Relaxed structures: P63/mmc Ru(0001) on R3m MoS2(0001)

4 cells of Ru(0001) on 3 of MoS2(0001), with [2-1-10] along [10-10]; the film is strained by +1.9% and +1.9% in the plane and −0.8% along its normal. The learned potential PET-MAD placed the film on the substrate, for up to three pairs of terminations. DFT then relaxed up to 6 Å on each side of the interface, with the rest of the substrate held and the rest of the film rigid, and the same atoms of each slab alone.

The interface (Mo12Ru24S24), relaxed in r2SCAN+rVV10:
60
Lattice="0 5.5037 0 -4.7663 -2.7519 0 0 0 48" pbc="T T F"
S -3.18 -1.825 6.868
S -1.591 0.926 6.868
S -0.002 3.678 6.868
Mo -3.18 0.008 8.423
Mo -0.003 0.008 8.423
Mo -1.591 2.76 8.423
S -3.179 -1.824 9.977
S -1.591 0.927 9.977
S -0.002 3.679 9.977
S -3.178 0 13.012
S 0 0 13.012
S -1.589 2.752 13.012
Mo -1.589 -0.917 14.566
Mo -3.178 1.835 14.566
Mo 0 1.835 14.566
S -3.178 0 16.121
S 0 0 16.121
S -1.589 2.752 16.121
S -1.589 -0.917 19.214
S -3.178 1.835 19.214
S 0 1.835 19.214
Mo -3.178 -1.835 20.769
Mo -1.589 0.917 20.769
Mo 0 3.669 20.769
S -1.589 -0.917 22.324
S -3.178 1.835 22.324
S 0 1.835 22.324
S -1.562 0.891 25.348
S -3.199 3.639 25.344
S -0.001 3.683 25.346
Mo -3.178 -0.017 26.862
Mo -1.589 2.739 26.869
Mo -4.761 2.737 26.954
S -4.756 0.818 28.477
S -1.663 0.937 28.476
S -3.107 3.702 28.478
Ru -2.296 1.333 30.727
Ru -4.761 2.736 30.738
Ru -0.014 2.822 30.726
Ru -2.445 4.057 30.726
Ru -3.167 -0.012 32.775
Ru -0.751 1.372 32.75
Ru -3.182 2.71 32.751
Ru -0.814 4.145 32.75
Ru -4.761 -0.004 34.863
Ru -2.368 1.358 34.864
Ru -4.764 2.737 34.884
Ru -2.384 4.103 34.867
Ru -3.169 -0.009 36.974
Ru -0.785 1.367 36.974
Ru -3.169 2.743 36.974
Ru -0.785 4.119 36.974
Ru -4.756 -0.01 39.106
Ru -2.373 1.366 39.106
Ru -4.756 2.741 39.106
Ru -2.373 4.117 39.106
Ru -3.169 -0.011 41.138
Ru -0.785 1.365 41.138
Ru -3.169 2.741 41.138
Ru -0.785 4.117 41.138

The strained slab of P63/mmc Ru(0001) alone (Ru24), relaxed in r2SCAN+rVV10:
24
Lattice="0 5.5037 0 -4.7663 -2.7519 0 0 0 24" pbc="T T F"
Ru -4.763 -0.025 6.819
Ru -2.378 1.352 6.82
Ru -4.762 2.728 6.82
Ru -2.378 4.102 6.819
Ru -3.169 -0.019 8.827
Ru -0.786 1.358 8.828
Ru -3.169 2.733 8.828
Ru -0.786 4.109 8.828
Ru -4.763 -0.027 10.939
Ru -2.38 1.349 10.939
Ru -4.763 2.725 10.939
Ru -2.38 4.101 10.939
Ru -3.17 -0.019 13.047
Ru -0.787 1.357 13.047
Ru -3.17 2.732 13.047
Ru -0.787 4.108 13.047
Ru -4.757 -0.021 15.179
Ru -2.374 1.355 15.179
Ru -4.757 2.731 15.179
Ru -2.374 4.107 15.179
Ru -3.17 -0.022 17.211
Ru -0.786 1.354 17.211
Ru -3.17 2.73 17.211
Ru -0.786 4.106 17.211
